Relaxed crystal structures

Mg2Al2Te2Se3 (P-3m1), relaxed in r2SCAN+rVV10:
{"group": "P-3m1", "cell": {"a": 4.038, "c": 16.566}, "sites": [["Mg", "2d", "1/3", "2/3", 0.0943], ["Al", "2d", "1/3", "2/3", 0.6854], ["Te", "2d", "1/3", "2/3", 0.3907], ["Se", "1a", 0, 0, 0], ["Se", "2d", "1/3", "2/3", 0.8241]]}

Ca2Ga2Se2S3 (P-3m1), relaxed in r2SCAN+rVV10:
{"group": "P-3m1", "cell": {"a": 3.933, "c": 16.138}, "sites": [["Ca", "2d", "1/3", "2/3", 0.1033], ["Ga", "2d", "1/3", "2/3", 0.6662], ["Se", "2d", "1/3", "2/3", 0.3991], ["S", "1a", 0, 0, 0], ["S", "2d", "1/3", "2/3", 0.8012]]}

Ca2Ga2Se5 (P-3m1), relaxed in r2SCAN+rVV10:
{"group": "P-3m1", "cell": {"a": 4.015, "c": 16.65}, "sites": [["Ca", "2d", "1/3", "2/3", 0.1056], ["Ga", "2d", "1/3", "2/3", 0.6578], ["Se", "2d", "1/3", "2/3", 0.4037], ["Se", "1a", 0, 0, 0], ["Se", "2d", "1/3", "2/3", 0.7958]]}
